Relaxed crystal structures

YTi4N5 (P63/mmc), relaxed in r2SCAN:
{"group": "P6_3/mmc", "cell": {"a": 3.046, "c": 25.666}, "sites": [["Y", "2c", "1/3", "2/3", 0.25], ["Ti", "4e", 0, 0, 0.1422], ["Ti", "4f", "1/3", "2/3", 0.0493], ["N", "2a", 0, 0, 0], ["N", "4f", "1/3", "2/3", 0.5916], ["N", "4f", "1/3", "2/3", 0.6904]]}

YTi4N5 (C2/m), relaxed in r2SCAN:
{"group": "C2/m", "cell": {"a": 10.213, "b": 3.065, "c": 7.645, "beta": 119}, "sites": [["Y", "2a", 0, 0, 0], ["Ti", "4i", 0.1878, 0, 0.7772], ["Ti", "4i", 0.3971, 0, 0.5912], ["N", "4i", 0.2067, 0, 0.3155], ["N", "4i", 0.6091, 0, 0.8836], ["N", "2c", 0, 0, 0.5]]}

YTi4N5 (P3), relaxed in r2SCAN:
{"group": "P3", "cell": {"a": 6.004, "c": 20.709}, "sites": [["N", "1a", 0, 0, 0], ["N", "3d", 0.5129, -0.001, 0.0129], ["Ti", "1b", "1/3", "2/3", 0.06], ["Ti", "3d", 0.8367, 0.6667, 0.0651], ["N", "1c", "2/3", "1/3", 0.1242], ["N", "3d", 0.1665, 0.3328, 0.1241], ["Ti", "1a", 0, 0, 0.1848], ["Ti", "3d", 0.4989, -0.0003, 0.182], ["N", "1b", "1/3", "2/3", 0.2421], ["N", "3d", 0.8335, 0.6665, 0.2418], ["Ti", "1c", "2/3", "1/3", 0.2999], ["Ti", "3d", 0.1669, 0.3334, 0.3013], ["N", "1a", 0, 0, 0.3593], ["N", "3d", 0.5002, 0.0005, 0.3596], ["Ti", "1b", "1/3", "2/3", 0.4182], ["Ti", "3d", 0.8344, 0.6687, 0.4176], ["N", "1c", "2/3", "1/3", 0.4772], ["N", "3d", 0.1663, 0.3325, 0.4768], ["Ti", "1a", 0, 0, 0.5374], ["Ti", "3d", 0.5001, -0.0002, 0.5365], ["N", "1b", "1/3", "2/3", 0.5953], ["N", "3d", 0.8338, 0.6682, 0.5949], ["Ti", "1c", "2/3", "1/3", 0.6525], ["Ti", "3d", 0.1697, 0.3442, 0.6521], ["N", "3d", 0.4877, 0.0029, 0.7115], ["Y", "1a", 0, 0, 0.7917], ["Y", "1b", "1/3", "2/3", 0.7854], ["Y", "1c", "2/3", "1/3", 0.792], ["N", "3d", 0.679, 0.0057, 0.8563], ["Y", "3d", 0.0116, 0.3208, 0.9245]]}

YTi4N5 (R-3m), relaxed in r2SCAN:
{"group": "R-3m", "cell": {"a": 3.061, "c": 38.298}, "sites": [["Y", "3a", 0, 0, 0], ["Ti", "6c", 0, 0, 0.1337], ["Ti", "6c", 0, 0, 0.405], ["N", "6c", 0, 0, 0.2278], ["N", "6c", 0, 0, 0.294], ["N", "3b", 0, 0, 0.5]]}

YTi4N5 (R-3m), relaxed in r2SCAN:
{"group": "R-3m", "cell": {"a": 3.071, "c": 75.778}, "sites": [["Ti", "3a", 0, 0, 0], ["N", "6c", 0, 0, 0.0562], ["Ti", "6c", 0, 0, 0.1032], ["N", "6c", 0, 0, 0.1508], ["Ti", "6c", 0, 0, 0.1984], ["N", "6c", 0, 0, 0.2459], ["Y", "6c", 0, 0, 0.2976], ["N", "6c", 0, 0, 0.3488], ["Ti", "6c", 0, 0, 0.4048], ["N", "6c", 0, 0, 0.4525], ["Ti", "3b", 0, 0, 0.5]]}

YTi4N5 (P21/m), relaxed in r2SCAN:
{"group": "P2_1/m", "cell": {"a": 12.647, "b": 3.07, "c": 10.811, "beta": 98.22}, "sites": [["Y", "2e", 0.1024, 0.25, 0.9749], ["Y", "2e", 0.3106, 0.75, 0.9267], ["Ti", "2e", 0.1026, 0.75, 0.2398], ["Ti", "2e", 0.1001, 0.25, 0.4772], ["Ti", "2e", 0.0984, 0.75, 0.713], ["Ti", "2e", 0.3019, 0.25, 0.1914], ["Ti", "2e", 0.3015, 0.75, 0.427], ["Ti", "2e", 0.2992, 0.25, 0.666], ["Ti", "2e", 0.4933, 0.75, 0.1496], ["Ti", "2e", 0.501, 0.25, 0.3822], ["N", "2e", 0.0064, 0.25, 0.1482], ["N", "2e", 0.0013, 0.75, 0.3817], ["N", "2e", 0.1973, 0.25, 0.8039], ["N", "2e", 0.2083, 0.75, 0.0996], ["N", "2e", 0.2018, 0.25, 0.3344], ["N", "2e", 0.2007, 0.75, 0.571], ["N", "2e", 0.4029, 0.75, 0.7581], ["N", "2e", 0.4116, 0.25, 0.05], ["N", "2e", 0.4013, 0.75, 0.288], ["N", "2e", 0.3998, 0.25, 0.5242]]}

YTi4N5 (P-1), relaxed in r2SCAN:
{"group": "P-1", "cell": {"a": 5.327, "b": 6.209, "c": 6.921, "alpha": 77.06, "beta": 105.01, "gamma": 106.76}, "sites": [["Y", "2i", 0.3025, 0.052, 0.1037], ["Ti", "2i", 0.908, 0.1595, 0.3128], ["Ti", "2i", 0.5001, 0.2627, 0.5009], ["Ti", "2i", 0.1023, 0.3608, 0.6872], ["Ti", "2i", 0.708, 0.4564, 0.893], ["N", "2i", 0.6166, 0.3649, 0.2044], ["N", "2i", 0.2019, 0.4506, 0.3995], ["N", "2i", 0.0018, 0.7252, 0.0015], ["N", "2i", 0.613, 0.8355, 0.2218], ["N", "2i", 0.1981, 0.9467, 0.4158]]}

YTi4N5 (P21/m), relaxed in r2SCAN:
{"group": "P2_1/m", "cell": {"a": 7.522, "b": 3.071, "c": 9.401, "beta": 105.77}, "sites": [["Y", "2e", 0.1619, 0.75, 0.9504], ["Ti", "2e", 0.4522, 0.25, 0.823], ["Ti", "2e", 0.7477, 0.75, 0.7348], ["Ti", "2e", 0.0487, 0.25, 0.6403], ["Ti", "2e", 0.3478, 0.75, 0.5433], ["N", "2e", 0.2503, 0.75, 0.7328], ["N", "2e", 0.5458, 0.25, 0.6424], ["N", "2e", 0.8496, 0.75, 0.5485], ["N", "2e", 0.9352, 0.25, 0.8269], ["N", "2e", 0.6242, 0.75, 0.9252]]}

YTi4N5 (P3), relaxed in r2SCAN:
{"group": "P3", "cell": {"a": 5.974, "c": 28.519}, "sites": [["Ti", "1b", "1/3", "2/3", 0.001], ["Ti", "3d", 0.8266, 0.6559, 0.001], ["N", "1c", "2/3", "1/3", 0.0431], ["N", "3d", 0.1655, 0.3315, 0.0434], ["Ti", "1a", 0, 0, 0.0858], ["Ti", "3d", 0.5, -0.0005, 0.086], ["N", "1b", "1/3", "2/3", 0.1294], ["N", "3d", 0.8337, 0.6675, 0.1294], ["Ti", "1c", "2/3", "1/3", 0.1722], ["Ti", "3d", 0.166, 0.3319, 0.1727], ["N", "1a", 0, 0, 0.215], ["N", "3d", 0.4999, -0.0003, 0.215], ["Ti", "1b", "1/3", "2/3", 0.2576], ["Ti", "3d", 0.8335, 0.6672, 0.2575], ["N", "1c", "2/3", "1/3", 0.3008], ["N", "3d", 0.1666, 0.3331, 0.3008], ["Ti", "1a", 0, 0, 0.3441], ["Ti", "3d", 0.4999, -0.0003, 0.3442], ["N", "1b", "1/3", "2/3", 0.3867], ["N", "3d", 0.8333, 0.6668, 0.3866], ["Ti", "1c", "2/3", "1/3", 0.4296], ["Ti", "3d", 0.1673, 0.3346, 0.4291], ["N", "1a", 0, 0, 0.4723], ["N", "3d", 0.4997, -0.0005, 0.4724], ["Ti", "1b", "1/3", "2/3", 0.5161], ["Ti", "3d", 0.8342, 0.6683, 0.5155], ["N", "1c", "2/3", "1/3", 0.5588], ["N", "3d", 0.1676, 0.3356, 0.5585], ["Ti", "1a", 0, 0, 0.5995], ["Ti", "3d", 0.5052, 0.011, 0.6018], ["N", "3d", 0.8303, 0.6652, 0.641], ["Y", "1a", 0, 0, 0.7021], ["Y", "1c", "2/3", "1/3", 0.7002], ["N", "3d", 0.7001, 0.0328, 0.7527], ["Y", "3d", 0.3342, -0.0084, 0.7962], ["N", "3d", 0.6741, -0.0006, 0.8558], ["Y", "1a", 0, 0, 0.8952], ["Y", "1b", "1/3", "2/3", 0.8985], ["Y", "1c", "2/3", "1/3", 0.9017], ["N", "3d", 0.4907, -0.0012, 0.9597]]}

YTi4N5 (P1), relaxed in r2SCAN:
{"group": "P1", "cell": {"a": 5.985, "b": 5.985, "c": 28.458, "alpha": 87.99, "beta": 94.02, "gamma": 120.02}, "sites": [["Ti", "1a", 0.3333, 0.6667, 0.001], ["Ti", "1a", 0.829, 0.6558, 0.0009], ["Ti", "1a", 0.3439, 0.1734, 0.001], ["Ti", "1a", 0.8263, 0.1708, 0.001], ["N", "1a", 0.1801, 0.3316, 0.0434], ["N", "1a", 0.6806, 0.3335, 0.0432], ["N", "1a", 0.1795, 0.8341, 0.0434], ["N", "1a", 0.6825, 0.8345, 0.0434], ["Ti", "1a", 0.0282, 0.0001, 0.0859], ["Ti", "1a", 0.5279, -0.0004, 0.0862], ["Ti", "1a", 0.0291, 0.5004, 0.0862], ["Ti", "1a", 0.5282, 0.5006, 0.0862], ["N", "1a", 0.3762, 0.6668, 0.1297], ["N", "1a", 0.8767, 0.6676, 0.1298], ["N", "1a", 0.3754, 0.1665, 0.1298], ["N", "1a", 0.8765, 0.1664, 0.1298], ["Ti", "1a", 0.2231, 0.332, 0.1731], ["Ti", "1a", 0.7239, 0.3334, 0.1727], ["Ti", "1a", 0.2234, 0.8343, 0.1731], ["Ti", "1a", 0.7252, 0.834, 0.1731], ["N", "1a", 0.0715, 0.0001, 0.2157], ["N", "1a", 0.5713, -0.0001, 0.2157], ["N", "1a", 0.0718, 0.5003, 0.2157], ["N", "1a", 0.5714, 0.5003, 0.2157], ["Ti", "1a", 0.4191, 0.6668, 0.2584], ["Ti", "1a", 0.9194, 0.6673, 0.2583], ["Ti", "1a", 0.4188, 0.1668, 0.2583], ["Ti", "1a", 0.9192, 0.1665, 0.2583], ["N", "1a", 0.2668, 0.3334, 0.3018], ["N", "1a", 0.7669, 0.3335, 0.3017], ["N", "1a", 0.2668, 0.8335, 0.3018], ["N", "1a", 0.7669, 0.8335, 0.3018], ["Ti", "1a", 0.1146, 0.0003, 0.3451], ["Ti", "1a", 0.6145, 0.0002, 0.3452], ["Ti", "1a", 0.1146, 0.5001, 0.3452], ["Ti", "1a", 0.6147, 0.5003, 0.3452], ["N", "1a", 0.4622, 0.6668, 0.3879], ["N", "1a", 0.9624, 0.6671, 0.3879], ["N", "1a", 0.4619, 0.1668, 0.3879], ["N", "1a", 0.9623, 0.1667, 0.3879], ["Ti", "1a", 0.3103, 0.3345, 0.4305], ["Ti", "1a", 0.8099, 0.3335, 0.431], ["Ti", "1a", 0.3102, 0.8329, 0.4305], ["Ti", "1a", 0.8089, 0.8331, 0.4305], ["N", "1a", 0.1575, 0.0002, 0.4737], ["N", "1a", 0.6572, -0.0003, 0.4739], ["N", "1a", 0.158, 0.5004, 0.4739], ["N", "1a", 0.6574, 0.5005, 0.4739], ["Ti", "1a", 0.5055, 0.6669, 0.5178], ["Ti", "1a", 0.0062, 0.6688, 0.5171], ["Ti", "1a", 0.5033, 0.166, 0.5171], ["Ti", "1a", 0.0061, 0.1659, 0.5171], ["N", "1a", 0.354, 0.3359, 0.5604], ["N", "1a", 0.8531, 0.3336, 0.5606], ["N", "1a", 0.3543, 0.8325, 0.5604], ["N", "1a", 0.8508, 0.8323, 0.5604], ["Ti", "1a", 0.2003, 0.0004, 0.6014], ["Ti", "1a", 0.7063, 0.0119, 0.6037], ["Ti", "1a", 0.1892, 0.4942, 0.6037], ["Ti", "1a", 0.707, 0.4946, 0.6038], ["N", "1a", 0.044, 0.665, 0.643], ["N", "1a", 0.549, 0.1656, 0.643], ["N", "1a", 0.0485, 0.1701, 0.643], ["Y", "1a", 0.2333, -0.0003, 0.7046], ["Y", "1a", 0.9003, 0.3331, 0.7027], ["N", "1a", 0.9472, 0.0292, 0.755], ["N", "1a", 0.2215, 0.6674, 0.7555], ["N", "1a", 0.5828, 0.3035, 0.7554], ["Y", "1a", 0.5989, -0.0093, 0.7974], ["Y", "1a", 0.2743, 0.3427, 0.7977], ["Y", "1a", 0.9194, 0.6644, 0.7975], ["N", "1a", 0.2742, 0, 0.8553], ["N", "1a", 0.6239, 0.6749, 0.8543], ["N", "1a", 0.9503, 0.3252, 0.855], ["Y", "1a", 0.9645, 0.0018, 0.8952], ["Y", "1a", 0.2959, 0.6672, 0.8979], ["Y", "1a", 0.6322, 0.3317, 0.9017], ["N", "1a", 0.4937, -0.0013, 0.9594], ["N", "1a", 0.987, 0.5085, 0.9594], ["N", "1a", 0.4772, 0.4927, 0.9592]]}

YTi4N5 (P1), relaxed in r2SCAN:
{"group": "P1", "cell": {"a": 6.006, "b": 6, "c": 20.8, "alpha": 92.24, "beta": 84.96, "gamma": 119.99}, "sites": [["Ti", "1a", 0.3333, 0.6667, 0.002], ["Ti", "1a", 0.8357, 0.6657, 0.9974], ["Ti", "1a", 0.3356, 0.1677, 0.9976], ["Ti", "1a", 0.8336, 0.1647, 0.9976], ["N", "1a", 0.1491, 0.3317, 0.059], ["N", "1a", 0.6495, 0.3319, 0.0581], ["N", "1a", 0.1488, 0.8319, 0.059], ["N", "1a", 0.6494, 0.8321, 0.059], ["Ti", "1a", 0.4642, -0.0022, 0.1175], ["Ti", "1a", 0.9647, -0.0026, 0.1157], ["Ti", "1a", 0.4642, 0.4973, 0.1174], ["Ti", "1a", 0.9641, 0.4971, 0.1174], ["N", "1a", 0.2786, 0.6625, 0.1762], ["N", "1a", 0.7786, 0.6626, 0.1764], ["N", "1a", 0.2787, 0.1628, 0.1764], ["N", "1a", 0.7786, 0.1624, 0.1764], ["Ti", "1a", 0.0929, 0.3275, 0.2355], ["Ti", "1a", 0.5928, 0.3276, 0.2357], ["Ti", "1a", 0.0933, 0.8282, 0.2355], ["Ti", "1a", 0.5932, 0.8276, 0.2354], ["N", "1a", 0.4081, -0.0068, 0.294], ["N", "1a", 0.9081, -0.0068, 0.294], ["N", "1a", 0.4081, 0.4931, 0.294], ["N", "1a", 0.9081, 0.4933, 0.294], ["Ti", "1a", 0.2233, 0.6586, 0.3525], ["Ti", "1a", 0.724, 0.6598, 0.3519], ["Ti", "1a", 0.2223, 0.1583, 0.3521], ["Ti", "1a", 0.7234, 0.1579, 0.352], ["N", "1a", 0.0374, 0.3234, 0.4114], ["N", "1a", 0.5375, 0.3238, 0.4117], ["N", "1a", 0.0372, 0.8242, 0.4114], ["N", "1a", 0.5381, 0.8239, 0.4113], ["Ti", "1a", 0.3512, -0.0121, 0.4712], ["Ti", "1a", 0.8518, -0.0106, 0.4717], ["Ti", "1a", 0.3521, 0.4888, 0.4713], ["Ti", "1a", 0.8522, 0.4898, 0.4709], ["N", "1a", 0.1664, 0.655, 0.5298], ["N", "1a", 0.6681, 0.6561, 0.5297], ["N", "1a", 0.1653, 0.1531, 0.5296], ["N", "1a", 0.6683, 0.1538, 0.529], ["Ti", "1a", 0.4824, 0.3166, 0.5866], ["Ti", "1a", 0.9868, 0.3323, 0.5864], ["Ti", "1a", 0.4716, 0.8128, 0.5866], ["Ti", "1a", 0.989, 0.8191, 0.5867], ["N", "1a", 0.2933, -0.0086, 0.6454], ["N", "1a", 0.7902, 0.4608, 0.6474], ["N", "1a", 0.305, 0.4962, 0.6456], ["Y", "1a", 0.752, 0.0073, 0.7285], ["Y", "1a", 0.0985, 0.6588, 0.7187], ["Y", "1a", 0.4343, 0.3373, 0.7248], ["N", "1a", 0.4103, -0.0028, 0.7919], ["N", "1a", 0.7401, 0.6812, 0.7899], ["N", "1a", 0.0626, 0.3164, 0.7917], ["Y", "1a", 0.0566, -0.0087, 0.8504], ["Y", "1a", 0.7127, 0.3309, 0.8676], ["Y", "1a", 0.3803, 0.6621, 0.8622], ["N", "1a", 0.0157, 0.0017, 0.9532], ["N", "1a", 0.5221, -0.0019, 0.9415], ["N", "1a", 0.0223, 0.509, 0.9409], ["N", "1a", 0.5161, 0.4963, 0.9413]]}

YTi4N5 (P-1), relaxed in r2SCAN:
{"group": "P-1", "cell": {"a": 5.99, "b": 5.99, "c": 28.397, "alpha": 88.71, "beta": 89.51, "gamma": 119.99}, "sites": [["Y", "2i", 0.3339, 0.6613, -0.0002], ["N", "2i", 0.3714, 0.9937, 0.0567], ["N", "2i", 0.9954, 0.3533, 0.0534], ["N", "2i", 0.6351, 0.6331, 0.0533], ["Y", "2i", 0.6865, 0.9884, 0.0908], ["Y", "2i", 0.995, 0.6651, 0.0943], ["Y", "2i", 0.3176, 0.3144, 0.0981], ["N", "2i", 0.1158, 0.9737, 0.1584], ["N", "2i", 0.6291, 0.4723, 0.1588], ["N", "2i", 0.131, 0.4779, 0.1587], ["Ti", "2i", 0.4502, 0.1401, 0.1989], ["Ti", "2i", 0.9671, 0.1399, 0.1992], ["Ti", "2i", 0.4473, 0.6222, 0.1986], ["Ti", "2i", 0.9527, 0.6329, 0.1986], ["N", "2i", 0.2829, 0.2939, 0.2415], ["N", "2i", 0.7807, 0.2917, 0.2418], ["N", "2i", 0.2843, 0.7946, 0.2416], ["N", "2i", 0.7815, 0.7946, 0.2418], ["Ti", "2i", 0.1099, 0.4541, 0.2845], ["Ti", "2i", 0.6106, 0.4534, 0.2846], ["Ti", "2i", 0.1106, 0.9526, 0.2848], ["Ti", "2i", 0.6104, 0.9534, 0.2845], ["N", "2i", 0.4386, 0.1123, 0.328], ["N", "2i", 0.9377, 0.1122, 0.328], ["N", "2i", 0.4383, 0.613, 0.328], ["N", "2i", 0.9383, 0.6124, 0.3281], ["Ti", "2i", 0.2661, 0.2717, 0.3709], ["Ti", "2i", 0.7652, 0.2703, 0.3713], ["Ti", "2i", 0.2676, 0.7726, 0.3713], ["Ti", "2i", 0.7654, 0.7721, 0.3714], ["N", "2i", 0.094, 0.4313, 0.4139], ["N", "2i", 0.5942, 0.4312, 0.4139], ["N", "2i", 0.0941, 0.9312, 0.4139], ["N", "2i", 0.5941, 0.9313, 0.414], ["Ti", "2i", 0.4223, 0.0907, 0.4566], ["Ti", "2i", 0.9216, 0.0904, 0.4566], ["Ti", "2i", 0.4225, 0.5913, 0.4566], ["Ti", "2i", 0.9221, 0.5909, 0.4567], ["N", "2i", 0.2499, 0.25, 0.5], ["N", "2i", 0.7501, 0.2501, 0.5]]}

YTi4N5 (C2/m), relaxed in r2SCAN:
{"group": "C2/m", "cell": {"a": 13.053, "b": 3.084, "c": 10.519, "beta": 99.66}, "sites": [["Y", "4i", 0.3701, 0, 0.0437], ["Ti", "4i", 0.0633, 0, 0.1888], ["Ti", "4i", 0.1502, 0, 0.4544], ["Ti", "4i", 0.2417, 0, 0.739], ["Ti", "4i", 0.4531, 0, 0.3594], ["N", "2a", 0, 0, 0], ["N", "2c", 0, 0, 0.5], ["N", "4i", 0.0909, 0, 0.775], ["N", "4i", 0.2099, 0, 0.1277], ["N", "4i", 0.3025, 0, 0.4054], ["N", "4i", 0.3926, 0, 0.6845]]}

ScTi4N5 (C2/m), relaxed in r2SCAN:
{"group": "C2/m", "cell": {"a": 12.942, "b": 3.026, "c": 10.325, "beta": 99.86}, "sites": [["Sc", "4i", 0.3677, 0, 0.0424], ["Ti", "4i", 0.0618, 0, 0.183], ["Ti", "4i", 0.1504, 0, 0.4539], ["Ti", "4i", 0.2424, 0, 0.7477], ["Ti", "4i", 0.4522, 0, 0.3559], ["N", "2a", 0, 0, 0], ["N", "2c", 0, 0, 0.5], ["N", "4i", 0.0932, 0, 0.7847], ["N", "4i", 0.2098, 0, 0.1146], ["N", "4i", 0.3018, 0, 0.402], ["N", "4i", 0.3926, 0, 0.6873]]}
